Relaxed structures: Pm-3n W(100) on P42/mnm MgF2(110)

4 cells of W(100) on 5 of MgF2(110), with [011] along [1-11]; the film is strained by +1.8% and −5.0% in the plane and +1.2% along its normal. The learned potential PET-MAD placed the film on the substrate, for up to three pairs of terminations. DFT then relaxed up to 6 Å on each side of the interface, with the rest of the substrate held and the rest of the film rigid, and the same atoms of each slab alone.

The interface (F120Mg60W80), relaxed in r2SCAN+rVV10:
260
Lattice="3.0267 6.4861 0 -12.1067 6.4861 0 0 0 46.08" pbc="T T F"
F -0.003 0.006 6.978
F -9.083 6.492 6.978
F -6.056 6.492 6.978
F -3.029 6.492 6.978
F -0.003 6.492 6.978
Mg -10.595 6.487 8.129
Mg -7.568 6.487 8.129
Mg -4.542 6.487 8.129
Mg -1.515 6.487 8.129
Mg 1.512 6.487 8.129
F -1.512 2.018 8.176
F -7.565 4.469 8.165
F -4.538 4.469 8.165
F -1.511 4.469 8.165
F 1.515 4.469 8.165
F -10.592 8.504 8.176
F -7.565 8.504 8.176
F -4.538 8.503 8.176
F -1.512 8.504 8.176
F -7.565 10.955 8.165
Mg -6.052 3.244 8.384
Mg -3.025 3.243 8.384
Mg 0.002 3.244 8.384
Mg -9.078 9.73 8.384
Mg -6.052 9.73 8.384
F -9.082 6.482 9.535
F -6.055 6.482 9.535
F -3.029 6.482 9.535
F -0.002 6.482 9.535
F 3.025 6.482 9.535
F -6.053 3.248 10.291
F -3.027 3.248 10.291
F 0 3.248 10.291
F -9.08 9.734 10.291
F -6.053 9.734 10.291
Mg 0 0 11.507
F -1.513 1.288 11.54
F -7.566 5.201 11.546
F -4.539 5.201 11.546
F -1.513 5.201 11.546
F 1.514 5.201 11.546
Mg -9.08 6.486 11.507
Mg -6.053 6.486 11.507
Mg -3.026 6.486 11.507
Mg 0 6.486 11.507
F -10.593 7.774 11.54
F -7.566 7.774 11.54
F -4.54 7.774 11.54
F -1.513 7.774 11.54
F -7.566 11.687 11.546
Mg -4.54 3.245 11.588
Mg -1.513 3.245 11.588
Mg 1.513 3.245 11.588
Mg -7.567 9.731 11.588
Mg -4.54 9.731 11.588
F -6.053 3.243 12.838
F -3.027 3.243 12.838
F 0 3.243 12.838
F -9.08 9.729 12.838
F -6.053 9.729 12.838
F 0 0 13.522
F -9.08 6.486 13.522
F -6.053 6.486 13.522
F -3.027 6.486 13.522
F 0 6.486 13.522
F -1.513 1.963 14.802
Mg -6.053 3.243 14.802
Mg -3.027 3.243 14.802
Mg 0 3.243 14.802
F -7.567 4.523 14.802
F -4.54 4.523 14.802
F -1.513 4.523 14.802
F 1.513 4.523 14.802
Mg -10.593 6.486 14.802
Mg -7.567 6.486 14.802
Mg -4.54 6.486 14.802
Mg -1.513 6.486 14.802
Mg 1.513 6.486 14.802
F -10.593 8.45 14.802
F -7.567 8.45 14.802
F -4.54 8.45 14.802
F -1.513 8.45 14.802
Mg -9.08 9.729 14.802
Mg -6.053 9.729 14.802
F -7.567 11.009 14.802
F 0 0 16.081
F -9.08 6.486 16.081
F -6.053 6.486 16.081
F -3.027 6.486 16.081
F 0 6.486 16.081
F -6.053 3.243 16.765
F -3.027 3.243 16.765
F 0 3.243 16.765
F -9.08 9.729 16.765
F -6.053 9.729 16.765
Mg 0 0 18.045
F -1.513 1.28 18.045
Mg -4.54 3.243 18.045
Mg -1.513 3.243 18.045
Mg 1.513 3.243 18.045
F -7.567 5.206 18.045
F -4.54 5.206 18.045
F -1.513 5.206 18.045
F 1.513 5.206 18.045
Mg -9.08 6.486 18.045
Mg -6.053 6.486 18.045
Mg -3.027 6.486 18.045
Mg 0 6.486 18.045
F -10.593 7.766 18.045
F -7.567 7.766 18.045
F -4.54 7.766 18.045
F -1.513 7.766 18.045
Mg -7.567 9.729 18.045
Mg -4.54 9.729 18.045
F -7.567 11.692 18.045
F -6.053 3.243 19.324
F -3.027 3.243 19.324
F 0 3.243 19.324
F -9.08 9.729 19.324
F -6.053 9.729 19.324
F 0 0 20.008
F -9.08 6.486 20.008
F -6.053 6.486 20.008
F -3.027 6.486 20.008
F 0 6.486 20.008
Mg 0.001 3.242 21.24
F -1.521 1.959 21.279
Mg -3.032 3.236 21.282
F -7.56 4.524 21.305
F -4.549 4.521 21.297
F -1.528 4.521 21.272
F 1.522 4.525 21.278
Mg -10.588 6.491 21.315
Mg -7.57 6.488 21.302
Mg -4.536 6.482 21.302
Mg -1.517 6.48 21.314
Mg 1.514 6.485 21.33
F -10.578 8.45 21.273
F -7.556 8.45 21.298
F -4.545 8.447 21.306
F -1.523 8.445 21.297
Mg -9.074 9.734 21.284
Mg -6.051 9.734 21.297
Mg -3.028 9.723 21.296
F -7.556 11.011 21.297
F -12.08 6.487 22.602
F -9.058 6.484 22.616
F -6.053 6.484 22.608
F -3.046 6.483 22.615
F -0.026 6.48 22.601
F 0.002 3.243 23.147
F -3.048 3.251 23.25
F -9.056 9.72 23.252
F -6.045 9.744 23.281
F -3.029 9.715 23.28
F -1.526 1.253 24.443
Mg -1.465 3.213 24.443
Mg 1.464 3.268 24.449
F 1.526 5.228 24.448
F -1.535 5.178 24.515
F -10.568 7.789 24.516
Mg 0.002 0.033 24.628
Mg -4.515 3.196 24.55
F -7.575 5.234 24.634
F -4.547 5.184 24.597
Mg -3.018 6.434 24.632
Mg 0 6.449 24.624
Mg -9.084 6.535 24.634
Mg -6.05 6.486 24.571
F -4.525 7.737 24.627
F -1.534 7.727 24.606
F -7.554 7.787 24.597
Mg -4.536 9.728 24.563
Mg -7.584 9.774 24.552
F -7.541 11.727 24.607
F -0.004 3.234 25.65
F -2.92 2.991 25.788
F -6.018 3.351 25.812
F -6.075 9.615 25.815
F -9.18 9.976 25.785
W -2.259 2.421 27.773
W -9.8 10.526 27.776
W -6.425 3.608 27.96
W -8.307 5.648 27.975
W -3.755 7.298 27.977
W -5.641 9.335 27.96
W -0.388 0.424 28.079
W -1.849 5.338 28.071
W 0.433 6.037 28.079
W -10.212 7.608 28.073
W -4.091 4.464 28.152
W -7.971 8.48 28.156
W 0.024 3.23 28.932
W -6.031 6.471 28.933
W -1.434 8.122 28.974
W -7.6 11.309 28.976
W -1.864 1.207 30.447
W -2.607 3.611 30.423
W -5.276 4.042 30.447
W -7.941 4.437 30.432
W 1.91 5.251 30.448
W -4.119 8.505 30.433
W -6.783 8.901 30.449
W -9.453 9.333 30.427
W -0.746 5.655 30.484
W -3.393 6.087 30.461
W -8.667 6.856 30.461
W -11.314 7.289 30.485
W 0.023 3.228 31.618
W -6.03 6.471 31.613
W -1.488 8.088 31.626
W -7.545 11.34 31.627
W -0.358 0.401 32.961
W -2.247 2.417 32.962
W -6.411 3.644 32.961
W -4.134 4.433 32.964
W -1.871 5.266 32.961
W -8.3 5.661 32.962
W 0.406 6.055 32.964
W -3.76 7.282 32.962
W -10.188 7.676 32.964
W -7.924 8.509 32.961
W -5.648 9.298 32.964
W -9.814 10.525 32.962
W 0.024 3.227 34.218
W -6.03 6.47 34.218
W -1.49 8.092 34.218
W -7.543 11.335 34.218
W -1.865 1.21 35.513
W -2.627 3.625 35.511
W -5.272 4.04 35.498
W -7.918 4.453 35.513
W 1.913 5.246 35.511
W -0.732 5.661 35.498
W -3.378 6.075 35.513
W -8.68 6.868 35.511
W -11.326 7.283 35.498
W -4.14 8.489 35.511
W -6.786 8.904 35.498
W -9.432 9.318 35.513
W 0.026 3.229 36.768
W -6.028 6.472 36.768
W -1.488 8.093 36.768
W -7.541 11.336 36.768
W -0.355 0.379 37.977
W -6.408 3.622 37.977
W -4.132 4.46 37.975
W -1.868 5.244 37.977
W 0.408 6.082 37.975
W -10.185 7.703 37.975
W -7.922 8.487 37.977
W -5.645 9.325 37.975
W -2.243 2.422 38.19
W -8.297 5.665 38.19
W -3.757 7.287 38.19
W -9.81 10.53 38.19
W 0.03 3.232 39.178
W -6.024 6.475 39.178
W -1.484 8.097 39.178
W -7.537 11.34 39.178

The strained slab of Pm-3n W(100) alone (W80), relaxed in r2SCAN+rVV10:
80
Lattice="3.0267 6.4861 0 -12.1067 6.4861 0 0 0 25.6" pbc="T T F"
W -2.236 2.411 7.196
W -8.289 5.654 7.196
W -3.749 7.276 7.196
W -9.802 10.519 7.196
W -0.365 0.408 7.327
W -6.419 3.651 7.327
W -4.105 4.415 7.328
W -1.879 5.272 7.327
W 0.435 6.036 7.328
W -10.158 7.658 7.328
W -7.932 8.515 7.327
W -5.618 9.28 7.328
W 0.035 3.222 8.201
W -6.019 6.465 8.201
W -1.479 8.087 8.201
W -7.532 11.33 8.201
W -1.867 1.208 9.691
W -2.603 3.615 9.691
W -5.262 4.033 9.724
W -7.921 4.451 9.691
W 1.936 5.237 9.691
W -0.722 5.654 9.724
W -3.381 6.072 9.691
W -8.657 6.859 9.691
W -11.315 7.276 9.724
W -4.117 8.48 9.691
W -6.775 8.898 9.724
W -9.434 9.315 9.691
W 0.034 3.222 10.883
W -6.019 6.465 10.883
W -1.479 8.087 10.883
W -7.532 11.33 10.883
W -0.347 0.395 12.216
W -2.236 2.412 12.217
W -6.4 3.638 12.216
W -4.123 4.427 12.219
W -1.86 5.26 12.216
W -8.29 5.655 12.217
W 0.417 6.049 12.219
W -3.75 7.276 12.217
W -10.177 7.67 12.219
W -7.913 8.503 12.216
W -5.637 9.292 12.219
W -9.803 10.519 12.217
W 0.035 3.221 13.472
W -6.019 6.464 13.472
W -1.479 8.086 13.472
W -7.532 11.329 13.472
W -1.854 1.204 14.768
W -2.616 3.619 14.766
W -5.261 4.034 14.753
W -7.907 4.447 14.768
W 1.924 5.24 14.766
W -0.721 5.655 14.753
W -3.367 6.069 14.768
W -8.669 6.862 14.766
W -11.315 7.277 14.753
W -4.129 8.483 14.766
W -6.775 8.898 14.753
W -9.421 9.312 14.768
W 0.036 3.223 16.023
W -6.017 6.466 16.023
W -1.477 8.088 16.023
W -7.53 11.331 16.023
W -0.344 0.373 17.232
W -6.397 3.616 17.232
W -4.121 4.454 17.23
W -1.857 5.238 17.232
W 0.419 6.076 17.23
W -10.174 7.697 17.23
W -7.911 8.481 17.232
W -5.634 9.319 17.23
W -2.232 2.416 17.445
W -8.286 5.659 17.445
W -3.746 7.28 17.445
W -9.799 10.524 17.445
W 0.041 3.226 18.433
W -6.013 6.469 18.433
W -1.473 8.091 18.433
W -7.526 11.334 18.433

The strained slab of Pm-3n W(100) alone (W80), relaxed in r2SCAN+rVV10:
80
Lattice="3.0267 6.4861 0 -12.1067 6.4861 0 0 0 25.6" pbc="T T F"
W 0.157 1.468 7.191
W -5.896 4.711 7.191
W -1.357 6.333 7.191
W -7.41 9.576 7.191
W -0.601 3.902 8.21
W -6.654 7.145 8.21
W -2.114 8.766 8.21
W -8.168 12.009 8.21
W -2.486 1.864 8.349
W -3.257 4.318 8.347
W -8.539 5.107 8.349
W 1.283 5.939 8.348
W -3.999 6.729 8.349
W -9.31 7.56 8.348
W -4.77 9.182 8.347
W -10.053 9.972 8.349
W 0.155 1.469 9.587
W -5.898 4.712 9.587
W -1.358 6.334 9.587
W -7.411 9.577 9.587
W -4.008 2.688 10.814
W -1.734 3.494 10.814
W 0.531 4.309 10.814
W -10.062 5.931 10.814
W -7.787 6.737 10.814
W -5.522 7.552 10.814
W -3.247 8.358 10.814
W -9.301 11.601 10.814
W -3.628 5.523 10.882
W 0.912 7.144 10.882
W -9.681 8.766 10.882
W -5.141 10.387 10.882
W 0.155 1.469 12.162
W -5.898 4.712 12.162
W -1.358 6.334 12.162
W -7.411 9.577 12.162
W -2.497 1.874 13.386
W -0.601 3.901 13.389
W -3.246 4.31 13.389
W -8.55 5.117 13.386
W 1.294 5.931 13.389
W -4.01 6.738 13.386
W -6.654 7.144 13.389
W -9.299 7.553 13.389
W -2.114 8.766 13.389
W -4.759 9.174 13.389
W -10.063 9.981 13.386
W -8.167 12.009 13.389
W 0.156 1.469 14.687
W -5.897 4.712 14.687
W -1.357 6.334 14.687
W -7.41 9.577 14.687
W -4.007 2.674 15.901
W -1.731 3.504 15.899
W 0.533 4.295 15.901
W -3.625 5.524 15.882
W -10.061 5.917 15.901
W -7.785 6.747 15.899
W 0.915 7.145 15.882
W -5.521 7.538 15.901
W -3.245 8.369 15.899
W -9.679 8.767 15.882
W -5.139 10.388 15.882
W -9.298 11.612 15.899
W 0.163 1.465 17.358
W -5.891 4.708 17.358
W -1.351 6.33 17.358
W -7.404 9.573 17.358
W -2.488 1.87 18.262
W -3.235 4.305 18.267
W -8.541 5.113 18.262
W 1.304 5.927 18.267
W -4.001 6.735 18.262
W -9.289 7.548 18.267
W -4.749 9.17 18.267
W -10.054 9.978 18.262
W -0.591 3.907 18.419
W -6.645 7.15 18.419
W -2.105 8.771 18.419
W -8.158 12.014 18.419
